Relaxed structures from a DFT study of the reaction O-H* + O-SiH3* → (O)2SiH2* + H2 (later ligand exchange; following O-H* + SiH3(NiPr2) → O-SiH3* + HNiPr2; the grafted Si is bonded to one O of the surface) on amorphous InGaZnO4 with 6.9 OH per nm²

They can include metastable forms and reference structures, such as a clean host or a free molecule. Learned potentials proposed many of the starting structures, and made any amorphous part.

A slab (Ga12H16In12O55SiZn12), relaxed in r2SCAN+rVV10 with the first 49 atoms held:
108
Lattice="10.829 0 0 0.3179 10.7511 0 0 0 27.5" pbc="T T F"
H 6.159 1.301 6.038
H 9.985 6.903 6
O 6.706 1.677 6.732
H 1.831 8.44 6.737
O 10.09 6.826 6.95
O 8.868 9.608 7.05
H 6.772 5.285 7.134
O 2.513 8.651 7.381
H 3.297 10.146 7.561
Zn 3.717 7.121 7.902
Zn 6.086 3.032 8.03
O 6.423 4.947 7.963
O 2.601 5.678 8.016
In 7.698 0.346 8.124
Zn 0.766 6.134 8.088
Ga 9.493 8.29 8.071
O 3.888 10.652 8.162
O 5.386 7.717 8.442
O 4.489 2.702 9.114
O 0.259 7.92 9.051
O 1.716 3.176 9.243
Zn 1.709 9.127 9.236
Ga 4.83 9.322 9.173
O 7.258 2.042 9.269
In 2.622 1.39 9.402
H 9.552 5.044 9.396
O 10.501 5.272 9.447
O 6.345 10.305 9.376
O 8.415 7.617 9.45
In 3.377 4.463 9.578
In 6.727 6.307 9.645
O 9.246 10.389 9.787
O 0.994 0.127 9.881
O 3.435 8.629 10.243
In 5.629 1.426 10.6
O 8.09 4.944 10.619
O 4.987 5.459 10.582
Ga 10.218 0.599 10.681
O 9.913 2.411 10.734
Zn 8.079 2.971 10.749
In 10.23 7.105 10.838
In 7.68 9.351 10.783
In 0.573 3.853 10.89
O 3.678 0.929 11.12
O 2.184 5.177 11.183
Zn 4.381 7.154 11.381
O 6.287 7.765 11.385
O 6.467 2.804 11.964
Zn 2.419 8.977 11.968
O 0.56 8.506 11.885
O 6.592 0.08 11.967
O 1.54 2.359 12.116
O 10.399 5.538 12.211
Zn 5.671 4.573 12.291
Ga 8.679 4.978 12.437
O 9.967 0.342 12.525
O 8.762 8.316 12.468
Ga 2.895 1.186 12.865
O 3.301 7.316 12.904
Ga 7.102 7.54 13.068
Ga 10.28 9.338 13.095
O 8.906 3.296 13.193
O 7.184 5.715 13.217
In 2.308 5.431 13.281
O 3.049 10.104 13.325
In 10.757 2.18 13.445
In 6.551 1.271 13.591
O 4.258 4.598 13.653
O 4.459 1.648 13.864
O 6.007 8.467 14.184
Zn 4.095 8.605 14.166
O 1.629 1.332 14.454
O 0.971 4.069 14.525
Ga 4.729 3.234 14.757
O 1.329 6.6 14.834
O 10.794 9.606 14.847
O 7.446 0.037 15.035
O 6.603 2.956 15.022
Ga 8.406 3.372 15
Zn 1.895 10.292 15.199
H 1.864 7.28 15.298
O 9.737 2.126 15.445
O 9.124 4.973 15.501
Ga 6.942 9.236 15.584
Zn 9.231 0.317 15.725
Ga 0.217 5.365 15.744
O 8.289 7.987 15.717
O 2.914 8.692 15.747
In 1.505 2.564 16.094
O 3.624 3.117 16.26
H 5.036 6.35 16.324
Zn 10.248 8.45 16.307
H 3.463 8.82 16.533
Ga 8.498 6.367 16.556
O 5.714 9.383 16.911
O 1.417 0.684 17.017
H 3.835 3.751 16.96
O 10.307 6.677 16.97
O 0.958 4.287 17.178
H 5.676 10.267 17.285
O 10.001 10.106 17.378
H 0.633 0.433 17.526
O 7.194 5.862 17.67
Si 5.581 5.998 17.67
H 0.512 4.354 18.026
H 4.995 4.664 18.029
H 9.358 10.06 18.09
H 5.073 6.957 18.678

A slab (Ga12H16In12O55SiZn12), relaxed in r2SCAN+rVV10 with the first 49 atoms held:
108
Lattice="10.829 0 0 0.3179 10.7511 0 0 0 27.5" pbc="T T F"
H 6.159 1.301 6.038
H 9.985 6.903 6
O 6.706 1.677 6.732
H 1.831 8.44 6.737
O 10.09 6.826 6.95
O 8.868 9.608 7.05
H 6.772 5.285 7.134
O 2.513 8.651 7.381
H 3.297 10.146 7.561
Zn 3.717 7.121 7.902
Zn 6.086 3.032 8.03
O 6.423 4.947 7.963
O 2.601 5.678 8.016
In 7.698 0.346 8.124
Zn 0.766 6.134 8.088
Ga 9.493 8.29 8.071
O 3.888 10.652 8.162
O 5.386 7.717 8.442
O 4.489 2.702 9.114
O 0.259 7.92 9.051
O 1.716 3.176 9.243
Zn 1.709 9.127 9.236
Ga 4.83 9.322 9.173
O 7.258 2.042 9.269
In 2.622 1.39 9.402
H 9.552 5.044 9.396
O 10.501 5.272 9.447
O 6.345 10.305 9.376
O 8.415 7.617 9.45
In 3.377 4.463 9.578
In 6.727 6.307 9.645
O 9.246 10.389 9.787
O 0.994 0.127 9.881
O 3.435 8.629 10.243
In 5.629 1.426 10.6
O 8.09 4.944 10.619
O 4.987 5.459 10.582
Ga 10.218 0.599 10.681
O 9.913 2.411 10.734
Zn 8.079 2.971 10.749
In 10.23 7.105 10.838
In 7.68 9.351 10.783
In 0.573 3.853 10.89
O 3.678 0.929 11.12
O 2.184 5.177 11.183
Zn 4.381 7.154 11.381
O 6.287 7.765 11.385
O 6.467 2.804 11.964
Zn 2.419 8.977 11.968
O 0.559 8.507 11.885
O 6.591 0.08 11.968
O 1.54 2.358 12.116
O 10.399 5.539 12.211
Zn 5.671 4.573 12.29
Ga 8.68 4.979 12.437
O 9.966 0.342 12.525
O 8.761 8.316 12.471
Ga 2.894 1.186 12.865
O 3.302 7.317 12.903
Ga 7.099 7.539 13.067
Ga 10.28 9.338 13.097
O 8.906 3.296 13.191
O 7.183 5.715 13.217
In 2.309 5.431 13.281
O 3.049 10.104 13.324
In 10.756 2.179 13.445
In 6.551 1.271 13.592
O 4.259 4.598 13.652
O 4.458 1.649 13.866
O 6.007 8.463 14.188
Zn 4.094 8.606 14.166
O 1.627 1.331 14.454
O 0.974 4.069 14.523
Ga 4.73 3.235 14.759
O 1.331 6.601 14.832
O 10.791 9.605 14.85
O 7.446 0.035 15.034
O 6.604 2.958 15.021
Ga 8.407 3.374 14.998
Zn 1.894 10.291 15.201
H 1.864 7.28 15.299
O 9.736 2.128 15.444
O 9.126 4.978 15.493
Ga 6.935 9.239 15.59
Zn 9.23 0.318 15.727
Ga 0.218 5.366 15.74
O 8.279 7.994 15.75
O 2.916 8.693 15.748
In 1.507 2.565 16.093
O 3.625 3.124 16.263
Zn 10.242 8.454 16.317
H 5.036 6.347 16.364
H 3.469 8.827 16.53
Ga 8.501 6.363 16.563
O 5.69 9.407 16.9
O 1.421 0.686 17.017
H 3.826 3.767 16.956
O 10.31 6.676 16.969
O 0.951 4.283 17.177
H 5.646 10.298 17.258
O 10.003 10.113 17.383
H 0.639 0.437 17.531
O 7.207 5.829 17.676
Si 5.597 5.988 17.702
H 0.491 4.342 18.018
H 4.994 4.665 18.069
H 9.357 10.068 18.093
H 5.122 6.959 18.716

A slab (Ga12H16In12O55SiZn12), relaxed in r2SCAN+rVV10 with the first 49 atoms held:
108
Lattice="10.829 0 0 0.3179 10.7511 0 0 0 27.5" pbc="T T F"
H 6.159 1.301 6.038
H 9.985 6.903 6
O 6.706 1.677 6.732
H 1.832 8.44 6.737
O 10.09 6.826 6.95
O 8.868 9.608 7.05
H 6.772 5.285 7.134
O 2.513 8.651 7.381
H 3.297 10.146 7.561
Zn 3.717 7.121 7.902
Zn 6.086 3.032 8.03
O 6.423 4.947 7.963
O 2.601 5.678 8.016
In 7.698 0.346 8.124
Zn 0.766 6.134 8.088
Ga 9.493 8.29 8.071
O 3.888 10.652 8.162
O 5.386 7.717 8.442
O 4.489 2.702 9.114
O 0.259 7.92 9.051
O 1.716 3.176 9.243
Zn 1.709 9.127 9.236
Ga 4.83 9.322 9.173
O 7.258 2.042 9.269
In 2.622 1.39 9.402
H 9.552 5.044 9.396
O 10.501 5.272 9.447
O 8.415 7.617 9.45
O 6.345 10.305 9.376
In 3.377 4.463 9.578
In 6.727 6.307 9.645
O 9.246 10.39 9.787
O 0.994 0.127 9.881
O 3.435 8.628 10.243
In 5.629 1.426 10.6
O 8.09 4.944 10.619
O 4.987 5.459 10.582
Ga 10.218 0.599 10.681
O 9.913 2.411 10.734
Zn 8.079 2.971 10.749
In 10.23 7.105 10.838
In 7.68 9.351 10.783
In 0.573 3.853 10.89
O 3.678 0.929 11.12
O 2.184 5.177 11.183
Zn 4.381 7.154 11.381
O 6.286 7.765 11.385
O 6.467 2.804 11.964
Zn 2.419 8.978 11.968
O 0.56 8.506 11.885
O 6.593 0.08 11.967
O 1.541 2.358 12.115
O 10.399 5.538 12.211
Zn 5.671 4.573 12.291
Ga 8.679 4.978 12.437
O 9.967 0.342 12.526
O 8.762 8.316 12.469
Ga 2.895 1.187 12.865
O 3.301 7.317 12.903
Ga 7.101 7.54 13.069
Ga 10.28 9.338 13.095
O 8.905 3.294 13.191
O 7.184 5.716 13.217
In 2.309 5.431 13.281
O 3.048 10.105 13.324
In 10.758 2.181 13.445
In 6.551 1.272 13.591
O 4.259 4.599 13.653
O 4.458 1.649 13.866
O 6.006 8.468 14.184
Zn 4.094 8.606 14.166
O 1.629 1.332 14.454
O 0.974 4.069 14.523
Ga 4.729 3.235 14.759
O 1.331 6.6 14.835
O 10.792 9.605 14.848
O 7.446 0.037 15.034
O 6.603 2.956 15.02
Ga 8.406 3.372 14.998
Zn 1.893 10.292 15.199
H 1.865 7.279 15.301
O 9.738 2.127 15.445
O 9.126 4.976 15.489
Ga 6.938 9.238 15.585
Zn 9.231 0.317 15.725
Ga 0.216 5.364 15.741
O 8.283 7.988 15.725
O 2.914 8.693 15.747
In 1.506 2.564 16.093
O 3.624 3.125 16.263
Zn 10.243 8.45 16.311
H 5.019 6.403 16.363
H 3.464 8.825 16.531
Ga 8.496 6.363 16.551
O 5.705 9.394 16.906
O 1.417 0.684 17.016
H 3.828 3.771 16.954
O 10.304 6.675 16.968
O 0.951 4.283 17.177
H 5.671 10.28 17.278
O 10 10.108 17.379
H 0.633 0.433 17.526
O 7.191 5.831 17.652
Si 5.584 6.011 17.69
H 0.493 4.343 18.02
H 4.966 4.689 18.035
H 9.357 10.065 18.092
H 5.128 6.967 18.725

A slab (Ga12H16In12O55SiZn12), relaxed in r2SCAN+rVV10 with the first 49 atoms held:
108
Lattice="10.829 0 0 0.3179 10.7511 0 0 0 27.5" pbc="T T F"
H 6.159 1.301 6.038
H 9.985 6.903 6
O 6.706 1.677 6.732
H 1.831 8.44 6.737
O 10.09 6.826 6.95
O 8.868 9.608 7.05
H 6.772 5.285 7.134
O 2.513 8.651 7.381
H 3.297 10.146 7.561
Zn 3.717 7.121 7.902
Zn 6.086 3.032 8.03
O 6.423 4.947 7.963
O 2.601 5.678 8.016
In 7.698 0.346 8.124
Zn 0.766 6.134 8.088
Ga 9.493 8.29 8.071
O 3.888 10.652 8.162
O 5.386 7.717 8.442
O 4.489 2.702 9.114
O 0.259 7.92 9.051
O 1.716 3.176 9.243
Zn 1.709 9.127 9.236
Ga 4.83 9.322 9.173
O 7.258 2.042 9.269
In 2.622 1.39 9.402
H 9.552 5.044 9.396
O 10.501 5.272 9.447
O 6.345 10.305 9.376
O 8.415 7.617 9.45
In 3.377 4.463 9.578
In 6.727 6.307 9.645
O 9.246 10.389 9.787
O 0.994 0.127 9.881
O 3.435 8.629 10.243
In 5.629 1.426 10.6
O 8.09 4.944 10.619
O 4.987 5.459 10.582
Ga 10.218 0.599 10.681
O 9.913 2.411 10.734
Zn 8.079 2.971 10.749
In 10.23 7.105 10.838
In 7.68 9.351 10.783
In 0.573 3.853 10.89
O 3.678 0.929 11.12
O 2.184 5.177 11.183
Zn 4.381 7.154 11.381
O 6.287 7.765 11.385
O 6.467 2.804 11.964
Zn 2.419 8.977 11.968
O 0.56 8.506 11.885
O 6.592 0.08 11.967
O 1.54 2.358 12.115
O 10.399 5.538 12.211
Zn 5.671 4.574 12.29
Ga 8.679 4.978 12.437
O 9.967 0.342 12.525
O 8.762 8.316 12.467
Ga 2.894 1.187 12.865
O 3.301 7.317 12.903
Ga 7.102 7.541 13.07
Ga 10.28 9.338 13.095
O 8.906 3.295 13.191
O 7.183 5.716 13.217
In 2.308 5.432 13.281
O 3.048 10.105 13.324
In 10.757 2.179 13.445
In 6.55 1.271 13.592
O 4.259 4.6 13.654
O 4.458 1.649 13.866
O 6.005 8.47 14.183
Zn 4.093 8.607 14.165
O 1.629 1.333 14.454
O 0.975 4.07 14.524
Ga 4.729 3.235 14.758
O 1.327 6.603 14.832
O 10.794 9.607 14.847
O 7.446 0.036 15.034
O 6.603 2.956 15.02
Ga 8.407 3.37 14.997
Zn 1.893 10.292 15.199
H 1.864 7.279 15.298
O 9.738 2.126 15.444
O 9.126 4.972 15.493
Ga 6.943 9.235 15.584
Zn 9.231 0.317 15.727
Ga 0.216 5.365 15.741
O 8.287 7.983 15.706
O 2.915 8.694 15.747
In 1.508 2.566 16.093
O 3.626 3.127 16.263
Zn 10.246 8.448 16.305
H 5.017 6.426 16.375
Ga 8.496 6.364 16.547
H 3.461 8.822 16.534
O 5.723 9.382 16.918
O 1.418 0.685 17.015
H 3.826 3.776 16.952
O 10.304 6.675 16.967
O 0.952 4.285 17.177
H 5.689 10.265 17.294
O 9.993 10.101 17.378
H 0.638 0.437 17.532
O 7.192 5.846 17.655
Si 5.584 6.025 17.697
H 0.494 4.345 18.02
H 4.97 4.698 18.033
H 9.347 10.053 18.086
H 5.134 6.971 18.742

A slab (Ga12H14In12O55SiZn12), relaxed in r2SCAN+rVV10 with the first 49 atoms held:
106
Lattice="10.829 0 0 0.3179 10.7511 0 0 0 27.5" pbc="T T F"
H 6.159 1.301 6.038
H 9.985 6.903 6
O 6.706 1.677 6.732
H 1.831 8.44 6.737
O 10.09 6.826 6.95
O 8.868 9.608 7.05
H 6.772 5.285 7.134
O 2.513 8.651 7.381
H 3.297 10.146 7.561
Zn 3.717 7.121 7.902
Zn 6.086 3.032 8.03
O 6.423 4.947 7.963
O 2.601 5.678 8.016
In 7.698 0.346 8.124
Zn 0.766 6.134 8.088
Ga 9.493 8.29 8.071
O 3.888 10.652 8.162
O 5.386 7.717 8.442
O 4.489 2.702 9.114
O 0.259 7.92 9.051
O 1.716 3.176 9.243
Zn 1.709 9.127 9.236
Ga 4.83 9.322 9.173
O 7.258 2.042 9.269
In 2.622 1.39 9.402
H 9.552 5.044 9.396
O 10.501 5.272 9.447
O 6.345 10.305 9.376
O 8.415 7.617 9.45
In 3.377 4.463 9.578
In 6.727 6.307 9.645
O 9.246 10.389 9.787
O 0.994 0.127 9.881
O 3.435 8.629 10.243
In 5.629 1.426 10.6
O 8.09 4.944 10.619
O 4.987 5.459 10.582
Ga 10.218 0.599 10.681
O 9.913 2.411 10.734
Zn 8.079 2.971 10.749
In 10.23 7.105 10.838
In 7.68 9.351 10.783
In 0.573 3.853 10.89
O 3.678 0.929 11.12
O 2.184 5.177 11.183
Zn 4.381 7.154 11.381
O 6.287 7.765 11.385
O 6.467 2.804 11.964
Zn 2.419 8.977 11.968
O 0.571 8.5 11.881
O 6.579 0.075 11.97
O 1.538 2.359 12.116
O 10.399 5.535 12.214
Zn 5.676 4.58 12.29
Ga 8.676 4.977 12.434
O 8.778 8.324 12.402
O 9.964 0.344 12.519
Ga 2.89 1.193 12.859
O 3.294 7.317 12.903
Ga 7.144 7.553 13.109
Ga 10.275 9.336 13.068
O 8.904 3.292 13.185
O 7.181 5.716 13.214
In 2.298 5.432 13.274
O 3.038 10.11 13.328
In 10.751 2.175 13.439
In 6.515 1.253 13.595
O 4.255 4.611 13.656
O 4.435 1.653 13.882
Zn 4.085 8.613 14.148
O 5.983 8.501 14.192
O 1.635 1.347 14.456
O 0.953 4.061 14.525
Ga 4.718 3.244 14.76
O 1.307 6.587 14.822
O 10.809 9.633 14.809
O 7.427 0.032 15.044
O 6.584 2.933 15.011
Ga 8.385 3.324 14.983
O 8.391 7.858 15.204
Zn 1.88 10.306 15.175
H 1.842 7.285 15.261
O 9.732 2.101 15.432
O 9.102 4.894 15.542
Ga 7.085 9.158 15.526
Zn 9.223 0.31 15.738
Ga 0.19 5.347 15.736
O 2.866 8.678 15.715
In 1.492 2.571 16.093
Zn 10.285 8.405 16.175
O 3.603 3.202 16.27
Ga 8.453 6.402 16.361
H 3.267 8.671 16.59
H 3.678 3.971 16.845
O 10.243 6.682 16.903
O 1.368 0.682 17
O 0.949 4.296 17.183
O 6.433 8.945 17.2
O 9.837 9.967 17.319
O 7.019 6.297 17.42
H 4.646 7.14 17.499
H 0.635 0.452 17.584
Si 6.045 7.52 17.883
H 9.105 9.867 17.936
H 0.478 4.346 18.019
H 6.106 7.68 19.357

A slab (Ga12H14In12O55SiZn12), relaxed in r2SCAN+rVV10 with the first 49 atoms held:
106
Lattice="10.829 0 0 0.3179 10.7511 0 0 0 27.5" pbc="T T F"
H 6.159 1.301 6.038
H 9.985 6.903 6
O 6.706 1.677 6.732
H 1.831 8.44 6.737
O 10.09 6.826 6.95
O 8.868 9.608 7.05
H 6.772 5.285 7.134
O 2.513 8.651 7.381
H 3.297 10.146 7.561
Zn 3.717 7.121 7.902
Zn 6.086 3.032 8.03
O 6.423 4.947 7.963
O 2.601 5.678 8.016
In 7.698 0.346 8.124
Zn 0.766 6.134 8.088
Ga 9.493 8.29 8.071
O 3.888 10.652 8.162
O 5.386 7.717 8.442
O 4.489 2.702 9.114
O 0.259 7.92 9.051
O 1.716 3.176 9.243
Zn 1.709 9.127 9.236
Ga 4.83 9.322 9.173
O 7.258 2.042 9.269
In 2.622 1.39 9.402
H 9.552 5.044 9.396
O 10.501 5.272 9.447
O 6.345 10.305 9.376
O 8.415 7.617 9.45
In 3.377 4.463 9.578
In 6.727 6.307 9.645
O 9.246 10.389 9.787
O 0.994 0.127 9.881
O 3.435 8.629 10.243
In 5.629 1.426 10.6
O 8.09 4.944 10.619
O 4.987 5.459 10.582
Ga 10.218 0.599 10.681
O 9.913 2.411 10.734
Zn 8.079 2.971 10.749
In 10.23 7.105 10.838
In 7.68 9.351 10.783
In 0.573 3.853 10.89
O 3.678 0.929 11.12
O 2.184 5.177 11.183
Zn 4.381 7.154 11.381
O 6.287 7.765 11.385
O 6.467 2.804 11.964
Zn 2.419 8.977 11.968
O 0.572 8.5 11.881
O 6.579 0.075 11.97
O 1.538 2.359 12.116
O 10.399 5.535 12.214
Zn 5.676 4.58 12.29
Ga 8.676 4.977 12.433
O 8.778 8.324 12.401
O 9.964 0.344 12.518
Ga 2.889 1.193 12.859
O 3.293 7.317 12.902
Ga 7.145 7.553 13.111
Ga 10.275 9.336 13.068
O 8.904 3.291 13.185
O 7.181 5.716 13.214
In 2.298 5.432 13.274
O 3.037 10.111 13.328
In 10.75 2.173 13.438
In 6.514 1.254 13.595
O 4.255 4.612 13.656
O 4.434 1.652 13.884
Zn 4.084 8.614 14.147
O 5.981 8.502 14.19
O 1.634 1.347 14.457
O 0.952 4.063 14.524
Ga 4.717 3.244 14.76
O 1.309 6.588 14.823
O 10.809 9.633 14.809
O 7.427 0.032 15.044
O 6.583 2.932 15.011
Ga 8.384 3.324 14.983
O 8.387 7.855 15.197
Zn 1.879 10.306 15.176
H 1.843 7.287 15.262
O 9.733 2.101 15.433
O 9.101 4.894 15.541
Ga 7.084 9.158 15.524
Zn 9.221 0.312 15.741
Ga 0.19 5.347 15.735
O 2.865 8.68 15.714
In 1.489 2.572 16.092
Zn 10.285 8.404 16.173
O 3.602 3.202 16.269
Ga 8.451 6.402 16.358
H 3.267 8.672 16.589
H 3.674 3.974 16.842
O 10.241 6.683 16.901
O 1.366 0.683 16.999
O 0.947 4.296 17.183
O 6.432 8.943 17.197
O 9.831 9.964 17.318
O 7.019 6.297 17.421
H 4.644 7.136 17.473
H 0.638 0.453 17.589
Si 6.038 7.517 17.874
H 9.098 9.863 17.933
H 0.472 4.345 18.018
H 6.082 7.674 19.348
